Relaxed structures: amorphous Zr64Bi36 oxide

A learned potential made each cell by melting and quenching, and DFT then relaxed it at 0 K.

A cell of the glass, with its volume free (Bi12O62Zr22), relaxed in r2SCAN+rVV10:
96
Lattice="11.119 0 0 0 11.119 0 0 0 11.119" pbc="T T T"
Zr 2.598 1.628 0.057
Zr 10.75 3.302 0.17
O 4.576 5.248 0.27
O 1.52 6.561 0.337
Bi 7.239 3.346 0.528
Bi 7.681 9.762 0.693
O 3.707 8.85 0.865
Zr 2.715 4.981 0.951
O 9.693 9.074 0.991
O 0.585 1.385 1.179
O 7.147 5.403 1.474
O 9.141 3.283 1.626
O 0.617 4.403 1.684
O 6.179 7.827 1.695
Zr 1.863 8.164 1.656
O 3.128 0.888 1.926
O 0.724 10.056 2.042
O 6.929 1.923 2.287
O 3.192 3.784 2.543
O 2.925 6.453 2.486
Zr 4.764 9.153 2.681
Zr 10.045 8.932 2.99
Bi 1.315 0.723 3.079
Zr 6.967 6.534 3.227
O 0.565 7.594 3.201
Bi 4.827 1.853 3.303
Bi 10.765 4.996 3.392
O 8.772 7.403 3.399
O 5.309 10.867 3.448
O 2.898 9.075 3.5
Zr 8.328 2.596 3.588
O 8.899 10.443 3.635
O 10.409 2.93 3.897
O 7.776 4.502 3.981
Zr 3.215 5.126 4.035
O 5.219 5.656 4.079
O 5.654 8.204 4.177
O 0.011 9.712 4.671
O 1.336 4.795 4.869
O 6.54 2.41 4.994
O 3.43 1.173 5.086
Zr 1.564 8.465 5.077
O 4.188 3.689 5.215
O 8.856 1.498 5.339
Zr 6.225 4.406 5.528
O 7.055 6.477 5.458
O 3.051 6.886 5.599
Zr 9.485 10.605 5.617
Zr 5.132 7.254 5.908
Bi 4.378 10.514 5.922
Bi 9.222 6.652 5.975
O 0.349 7.282 6.102
Bi 10.929 2.662 6.234
O 8.802 8.748 6.232
O 11.078 0.446 6.497
O 2.102 9.697 6.632
Zr 3.435 2.517 6.746
O 6.004 0.359 6.902
Zr 7.432 1.825 6.86
O 7.578 3.991 7.012
O 5.276 5.582 7.014
Zr 1.392 5.728 6.986
O 5.636 8.606 7.244
O 10.68 4.883 7.316
O 8.563 0.009 7.453
O 1.614 2.005 7.526
O 2.825 4.358 7.503
O 5.169 2.759 7.741
O 3.599 0.434 7.78
O 9.401 2.578 7.771
Zr 1.38 0.022 7.951
O 8.64 6.672 8.062
Bi 7.621 8.773 8.178
O 1.685 6.8 8.626
Zr 8.875 4.546 8.672
Bi 4.674 4.77 8.891
Zr 5.312 0.844 8.997
O 7.197 1.488 9.02
O 10.808 10.441 9.033
Zr 9.308 1.019 9.153
O 4.934 7.114 9.617
O 7.068 5.086 9.773
Bi 3.735 8.855 9.799
O 5.468 10.167 9.898
O 11.067 1.658 10.005
Bi 0.08 7.128 9.953
O 2.051 0.067 10.073
O 10.426 4.996 10.103
O 8.904 3.026 10.182
O 4.421 1.924 10.445
O 7.578 8.11 10.467
O 1.923 3.484 10.841
O 9.013 0.095 10.939
O 1.09 8.919 10.948
Zr 6.288 6.557 11.08
Zr 0.047 10.681 11.1

A cell of the glass, with its volume free (Bi12O62Zr22), relaxed in r2SCAN+rVV10:
96
Lattice="10.9285 0 0 0 10.9285 0 0 0 10.9285" pbc="T T T"
O 2.194 9.837 0.011
O 10.78 2.957 0.304
O 5.215 0.069 0.44
O 2.908 1.447 0.516
Bi 6.618 8.839 0.452
O 7.264 3.454 0.876
O 5.102 6.226 0.938
O 2.44 4.288 0.966
Zr 0.319 4.823 0.967
O 9.376 5.594 1.13
O 8.063 10.222 1.106
Zr 7.069 5.461 1.526
O 10.889 9.006 1.531
Bi 1.117 0.525 1.699
Bi 5.009 1.81 1.707
O 1.525 6.751 1.753
Zr 3.611 5.498 2.212
O 7.288 7.583 2.162
Bi 8.773 2.489 2.514
O 5.48 4.655 2.832
Zr 9.081 9.572 2.77
O 0.207 4.193 2.91
O 2.146 10.08 2.93
O 9.884 0.41 3.113
O 6.783 1.919 3.172
O 8.1 4.529 3.214
Zr 1.242 8.246 3.348
O 4.469 0.602 3.446
O 3.634 7.079 3.451
O 1.601 1.643 3.586
Bi 9.908 5.857 3.767
O 2.884 4.529 3.867
O 7.419 9.949 3.947
Bi 5.79 8.075 4.033
O 10.303 8.585 4.112
Zr 6.522 4.055 4.527
O 1.13 6.595 4.528
Zr 2.792 0.124 4.703
Zr 6.167 0.553 4.708
Zr 1.352 3.425 4.661
O 6.888 6.433 4.732
O 8.728 2.521 4.805
O 10.488 4.527 5.241
O 2.303 8.925 5.152
Zr 2.989 6.194 5.339
O 5.776 2.41 5.526
Bi 9.679 0.846 5.672
O 4.925 4.943 5.699
O 4.598 10.494 5.754
O 2.841 1.95 5.856
O 4.544 7.426 5.962
O 1.189 0.021 6.184
O 7.571 4.601 6.242
O 7.412 0.216 6.333
O 0.202 2.457 6.278
O 6.546 8.573 6.328
O 2.152 4.514 6.357
Bi 8.575 8.765 6.632
Zr 9.327 3.872 6.749
Zr 6.278 6.322 6.82
Bi 1.164 8.869 7.039
Bi 4.51 3.258 7.087
O 2.235 6.969 7.236
Zr 4.658 9.068 7.31
Zr 1.597 1.506 7.53
O 8.985 1.917 7.511
O 10.412 5.444 7.622
O 8.111 6.96 7.658
Zr 1.389 5.331 8.133
O 2.876 9.734 8.13
Zr 7.227 0.61 8.305
O 5.847 4.864 8.287
O 6.109 2.239 8.403
O 8.65 9.984 8.399
O 5.335 7.437 8.465
O 5.505 10.331 8.717
O 0.217 0.724 8.844
O 1.13 3.243 8.787
O 3.228 1.551 8.864
O 8.826 3.964 8.991
O 3.233 4.864 9.034
O 0.114 8.309 9.409
Zr 10.01 2.276 9.496
Bi 9.168 6.299 9.521
Zr 6.896 3.531 9.795
Zr 4.791 6.012 9.801
O 8.181 1.52 9.971
Zr 3.662 10.833 10.033
O 0.773 5.864 10.148
Zr 2.889 3.199 10.231
O 3.262 7.317 10.274
Bi 9.797 9.85 10.286
O 7.028 5.644 10.37
O 8.392 8.216 10.403
O 4.852 3.577 10.518
Zr 1.52 7.866 10.885

A cell of the glass, with its volume free (Bi14O67Zr23), relaxed in r2SCAN+rVV10:
104
Lattice="11.7487 0 0 0 11.7487 0 0 0 11.7487" pbc="T T T"
Zr 8.939 0.151 0.155
O 5.556 3.704 0.187
O 1.461 5.113 0.243
O 11.148 2.793 0.495
O 1.406 7.863 0.5
O 10.435 7.951 0.584
Zr 6.87 9.319 0.668
Bi 3.428 4.333 1.109
Zr 0.048 6.367 1.074
O 5.515 10.78 1.073
O 3.064 0.517 1.174
O 5.41 7.817 1.232
O 0.537 10.565 1.314
O 8.632 3.649 1.657
O 6.791 1.38 1.752
O 6.446 5.494 1.799
O 8.118 10.706 1.758
O 9.651 0.908 2.038
Zr 6.611 3.427 1.975
Zr 4.8 0.505 2.176
O 7.809 8.143 2.245
Zr 1.693 11.55 2.55
Bi 10.445 2.797 2.63
O 0.749 1.531 2.717
O 4.598 2.57 2.709
O 11.624 5.647 2.899
Bi 6.172 7.229 3.147
Zr 7.927 0.491 3.247
Bi 9.592 9.064 3.183
O 3.566 11.286 3.578
O 6.463 3.804 4.018
O 5.898 0.542 4.069
O 8.754 2.123 4.235
O 11.431 8.086 4.186
O 0.891 10.714 4.223
Bi 1.68 3.329 4.281
O 8.713 10.792 4.43
O 5.831 9.395 4.591
Zr 5.059 2.428 4.822
O 8.604 8.106 4.888
O 9.249 5.327 5.025
Zr 11.254 6.139 4.962
Bi 11.164 0.503 5.067
Zr 4.52 10.729 5.335
O 3.462 3.442 5.413
Zr 8.021 3.697 5.431
O 1.293 1.59 5.464
O 0.232 4.296 5.488
Zr 0.863 9.122 5.549
Zr 7.553 9.732 5.831
O 1.12 7.063 6.075
O 2.894 9.693 6.121
O 10.991 10.37 6.066
O 6.48 2.359 6.248
O 4.162 0.942 6.277
Zr 8.451 6.747 6.612
O 6.218 11.115 6.559
O 7.194 5.141 6.783
O 10.483 6.851 6.827
O 7.112 8.172 7.007
O 10.74 1.051 7.195
O 8.893 3.253 7.16
Bi 2.448 1.761 7.473
O 0.645 9.165 7.631
O 8.652 10.382 7.554
Zr 5.83 1.047 7.807
Bi 10.942 3.21 7.786
Zr 0.413 7.125 8.101
Bi 10.658 10.852 8.13
O 1.654 11.647 8.142
Zr 2.548 9.856 8.315
O 4.386 10.61 8.428
Zr 7.705 4.418 8.699
O 8.611 6.345 8.697
O 0.443 5.245 8.8
O 6.471 2.788 8.911
O 3.192 4.245 8.909
O 4.204 1.644 8.952
O 2.263 7.788 9.121
Bi 7.045 9.682 9.092
O 6.564 0.009 9.385
O 9.638 3.729 9.434
O 5.918 5.22 9.59
O 10.831 7.772 9.565
O 0.672 2.536 9.667
Zr 4.773 3.525 9.895
Zr 1.622 4.29 10.077
O 2.519 10.115 10.471
Zr 9.348 6.841 10.584
Bi 4.467 11.328 10.561
O 5.423 9.356 10.709
O 10.744 0.029 10.997
O 8.009 5.04 10.96
O 8.193 10.197 10.97
Bi 3.292 7.993 11.077
O 8.414 1.852 11.176
O 7.496 7.592 11.169
O 3.033 3.048 11.26
Bi 0.095 9.397 11.349
Zr 9.398 3.566 11.413
O 4.095 5.784 11.407
Bi 0.715 1.267 11.463
Zr 6.209 5.999 11.547
O 10.508 5.451 11.571

A cell of the glass, with its volume free (Bi12O64Zr23), relaxed in r2SCAN+rVV10:
99
Lattice="11.2794 0 0 0 11.2794 0 0 0 11.2794" pbc="T T T"
O 3.222 6.822 0.117
O 9.015 4.101 0.257
O 7.08 7.227 0.331
O 0.367 0.468 0.484
Zr 10.868 5.024 0.539
O 3.035 4.207 0.897
O 10.028 9.534 0.887
O 0.34 2.998 1.107
O 6.546 3.937 1.091
O 1.548 9.169 1.144
Bi 4.828 2.566 1.207
Zr 2.994 10.651 1.353
O 9.407 6.416 1.507
Bi 5.036 8.067 1.508
Zr 8.191 2.592 1.595
Zr 7.42 5.71 1.605
O 4.889 11.22 1.644
O 9.503 1.069 1.774
O 5.473 6.159 2.228
O 0.484 5.433 2.265
Zr 0.198 1.257 2.415
Bi 11.167 8.685 2.441
O 6.549 1.772 2.452
O 6.566 9.193 2.746
O 2.28 0.6 2.785
Zr 2.22 4.467 2.766
O 8.857 4.014 2.93
O 3.632 9.097 2.954
O 3.972 3.11 3.134
O 0.002 10.628 3.297
Zr 6.158 11.156 3.3
O 1.302 2.723 3.488
O 7.682 6.376 3.657
Bi 10.005 5.644 3.85
O 3.226 5.776 3.946
O 9.258 8.966 3.918
O 7.995 0.213 4.02
Zr 3.077 1.678 4.379
Bi 5.38 5.361 4.353
Zr 7.411 8.26 4.436
O 10.488 1.55 4.584
O 4.75 0.635 4.656
O 0.882 4.915 4.669
O 5.42 7.475 4.749
Zr 9.712 10.807 4.711
Bi 3.977 9.022 5.068
O 6.183 9.899 5.302
Zr 0.441 3.033 5.379
O 2.72 3.488 5.608
O 9.852 4.149 5.577
Bi 8.201 2.857 5.659
Zr 2.425 5.672 5.926
O 1.825 1.306 5.972
O 2.383 7.767 6.093
O 7.006 4.56 6.267
O 8.256 7.957 6.28
O 4.483 5.59 6.404
O 10.877 9.569 6.43
O 8.811 11.064 6.555
Bi 6.153 0.175 6.828
O 0.462 6.253 6.777
Zr 0.765 8.248 7.383
O 4.718 2.632 7.473
O 0.515 3.255 7.453
Zr 2.667 2.604 7.627
O 8.832 2.374 7.699
Bi 8.505 6.055 7.662
Zr 8.981 9.311 7.668
Zr 5.449 4.444 7.778
Bi 10.674 0.928 7.853
O 2.529 4.689 7.89
O 4.362 10.883 7.972
O 7.062 10.092 8.176
Zr 0.463 5.124 8.43
O 10.294 7.791 8.369
O 1.594 1.03 8.753
O 7.261 4.407 8.874
O 7.755 7.703 8.898
O 1.632 9.354 8.915
O 1.746 6.668 9.13
O 9.869 4.941 9.19
O 9.944 10.631 9.172
Zr 2.948 10.855 9.335
O 4.816 5.299 9.45
Zr 8.679 3.215 9.627
O 2.939 2.974 9.698
O 10.521 1.945 9.834
Bi 6.323 8.991 9.839
Zr 3.05 5.102 10.219
O 0.932 4.372 10.33
Zr 1.239 2.17 10.682
Zr 1.855 8.039 10.698
O 3.51 9.544 10.791
O 7.938 9.9 10.836
O 8.093 1.665 10.908
Bi 9.21 7.885 10.971
Zr 9.579 0.086 11.117
O 2.841 0.779 11.097
O 0.169 6.965 11.251

A cell of the glass, with its volume free (Bi14O67Zr23), relaxed in r2SCAN+rVV10:
104
Lattice="11.5187 0 0 0 11.5187 0 0 0 11.5187" pbc="T T T"
Zr 1.931 0.448 0.034
O 9.696 3.383 0.007
Zr 0.141 3.744 0.009
O 9.329 7.482 0.146
O 3.967 0.029 0.2
O 5.884 1.642 0.228
O 1.905 4.958 0.208
O 7.023 4.044 0.343
Zr 8.846 5.353 0.294
O 0.347 1.621 0.448
Bi 8.229 9.454 0.39
O 9.636 11.396 0.761
Bi 8.465 1.853 0.918
O 5.904 10.02 1.092
O 10.797 5.5 1.241
Zr 5.307 3.42 1.302
O 7.252 6.49 1.488
Bi 5.207 7.112 1.489
Zr 10.868 7.638 1.674
O 4.078 5.099 1.836
Zr 5.396 0.273 1.864
O 1.697 0.094 2.122
Zr 11.082 0.277 2.084
O 0.629 3.648 2.066
O 8.625 4.349 2.092
O 0.089 9.583 2.118
O 4.146 2.012 2.217
O 1.223 7.2 2.313
Zr 1.892 5.287 2.43
O 9.176 8.839 2.423
O 9.901 2.001 2.484
O 6.96 1.303 2.795
Bi 2.099 9.433 2.821
Zr 10.393 4.044 3.065
O 6.177 4.006 3.178
O 9.759 6.341 3.333
Zr 7.617 5.676 3.372
O 4.45 11.138 3.501
O 5.662 6.503 3.643
O 2.617 3.63 3.688
O 10.475 11.313 4.035
Bi 3.39 1.367 4.137
O 2.96 6.132 4.083
Zr 4.376 4.782 4.242
O 0.294 5.168 4.298
Bi 8.965 9.766 4.274
Zr 7.226 2.524 4.536
O 8.553 4.097 4.55
O 11.187 2.662 4.553
O 1.655 9.863 4.844
O 7.893 7.174 4.878
O 5.085 2.47 5.011
O 10.446 8.599 5.218
Zr 1.291 3.672 5.307
O 8.478 1.134 5.451
Bi 10.153 6.46 5.457
Zr 10.581 1.138 5.748
Bi 6.023 7.378 5.805
O 5.508 5.278 5.919
O 3.258 3.988 6.096
Zr 0.602 9.29 6.427
O 1.11 1.926 6.531
O 6.92 2.983 6.604
O 0.462 7.223 6.669
O 11.011 10.984 6.859
Zr 4.949 3.54 7.187
O 0.916 4.538 7.162
Bi 2.32 6.295 7.194
O 9.933 2.056 7.465
O 2.389 8.9 7.495
O 7.207 7.499 7.573
Bi 4.075 10.231 7.692
Bi 7.845 1.532 7.812
O 3.761 1.793 7.891
Zr 1.922 2.712 8.246
Bi 10.176 4.112 8.415
O 5.528 5.201 8.562
O 0.13 9.218 8.629
O 3.112 4.306 8.651
O 4.754 8.558 8.848
O 5.911 2.489 8.866
O 8.33 3.16 9.214
O 2.23 6.765 9.331
Zr 6.277 7.136 9.254
Bi 10.732 11.023 9.335
O 5.51 11.245 9.419
O 0.254 3.071 9.451
O 3.011 10.567 9.479
Bi 10.282 7.542 9.647
Zr 6.599 4.104 9.913
Zr 1.858 8.761 9.904
O 9.281 9.602 9.921
Zr 4.553 1.441 10.01
O 7.771 5.832 10.01
O 2.499 1.835 10.165
O 10.526 5.302 10.25
Zr 3.337 5.292 10.4
O 6.56 8.503 10.712
Zr 4.857 9.778 10.758
O 0.775 10.567 10.799
O 4.564 3.608 10.851
O 4.996 6.294 10.923
O 0.292 7.938 11.092
O 3.239 8.721 11.399

A cell of the glass, with its volume free (Bi12O64Zr23), relaxed in r2SCAN+rVV10:
99
Lattice="11.2163 0 0 0 11.2163 0 0 0 11.2163" pbc="T T T"
O 2.155 3.539 0.048
Bi 5.828 7.905 0.012
O 7.568 6.416 0.09
O 10.083 2.527 0.234
O 1.327 6.018 0.315
Zr 0.007 7.703 0.402
Bi 5.657 4.508 0.457
Zr 0.168 4.035 0.582
O 8.881 0.275 0.731
O 10.717 9.783 0.703
O 6.885 9.506 0.893
O 4.094 11.211 1.028
O 3.989 8.379 1.107
Zr 2.748 1.91 1.25
Zr 2.453 9.75 1.29
Zr 8.322 2.172 1.388
O 6.465 1.269 1.627
O 7.617 4.08 1.594
O 9.544 7.742 1.622
Zr 8.744 9.642 1.616
Zr 8.775 5.784 1.762
O 4.216 3.699 1.855
O 5.712 6.351 1.913
Bi 3.099 6.545 1.859
O 1.571 0.217 1.975
O 1.392 8.111 1.962
O 0.98 2.759 2.193
O 10.47 4.815 2.256
Bi 5.178 0.26 3.08
O 3.514 1.607 3.193
O 8.967 2.019 3.27
O 3.194 9.695 3.306
Bi 0.123 0.977 3.376
O 8.587 9.963 3.53
O 8.233 6.264 3.693
Zr 4.265 3.46 3.887
O 2.657 4.805 4.043
Zr 6.136 6.552 3.958
O 6.081 8.775 3.963
O 5.845 1.993 4.271
Bi 0.497 4.297 4.309
O 5.814 4.642 4.399
O 4.197 7.072 4.492
Zr 4.143 9.115 4.864
O 0.846 2.203 4.993
O 11.066 6.629 4.98
Bi 7.717 2.438 5.094
Zr 7.55 9.484 5.196
Bi 0.612 8.823 5.269
O 1.033 10.992 5.283
Zr 9.24 6.262 5.628
O 7.909 0.245 5.827
O 3.51 2.827 5.762
O 7.152 7.139 5.843
O 3.973 11.098 5.755
O 9.629 4.327 5.919
Bi 2.682 6.086 6.046
O 9.259 8.807 6.045
Zr 2.299 1.099 6.232
O 2.617 8.514 6.152
O 1.101 4.499 6.528
O 5.779 9.368 6.569
Bi 9.926 0.33 6.796
O 4.556 5.386 6.838
O 6.514 2.74 7.267
Zr 4.64 3.428 7.306
O 0.298 8.852 7.439
O 9.321 2.153 7.63
Zr 10.927 3.636 7.633
O 9.48 6.526 7.626
Bi 5.917 7.346 7.662
O 0.958 1.864 7.78
Zr 4.538 10.681 7.788
O 2.432 10.721 7.908
O 3.754 1.582 7.962
Zr 9.54 8.585 8.139
O 2.22 6.749 8.44
Zr 2.095 8.82 8.584
O 9.435 10.59 8.623
O 4.147 8.877 8.671
Zr 7.789 3.098 8.803
O 7.654 7.921 8.849
O 3.563 3.983 8.939
O 9.465 4.229 9.008
O 7.002 4.943 9.021
O 0.847 4.012 9.346
O 5.819 11.111 9.252
Zr 2.336 2.292 9.39
Zr 8.733 6.062 9.605
Zr 2.438 5.397 9.86
O 10.197 7.815 9.851
O 7.179 2.25 10.517
Bi 10.636 0.311 10.619
O 1.633 8.937 10.567
O 4.161 2.056 10.717
O 1.673 0.987 10.757
Zr 5.64 0.805 10.97
O 4.018 5.962 11.02
O 10.033 5.631 11.187
